Relaxed crystal structures

RbEuCl3 (Pm-3m), relaxed in r2SCAN+rVV10:
{"group": "Pm-3m", "cell": {"a": 5.562}, "sites": [["Rb", "1a", 0, 0, 0], ["Eu", "1b", 0.5, 0.5, 0.5], ["Cl", "3c", 0, 0.5, 0.5]]}

CsBeCl3 (Pm-3m), relaxed in r2SCAN+rVV10:
{"group": "Pm-3m", "cell": {"a": 4.785}, "sites": [["Cs", "1a", 0, 0, 0], ["Be", "1b", 0.5, 0.5, 0.5], ["Cl", "3c", 0, 0.5, 0.5]]}
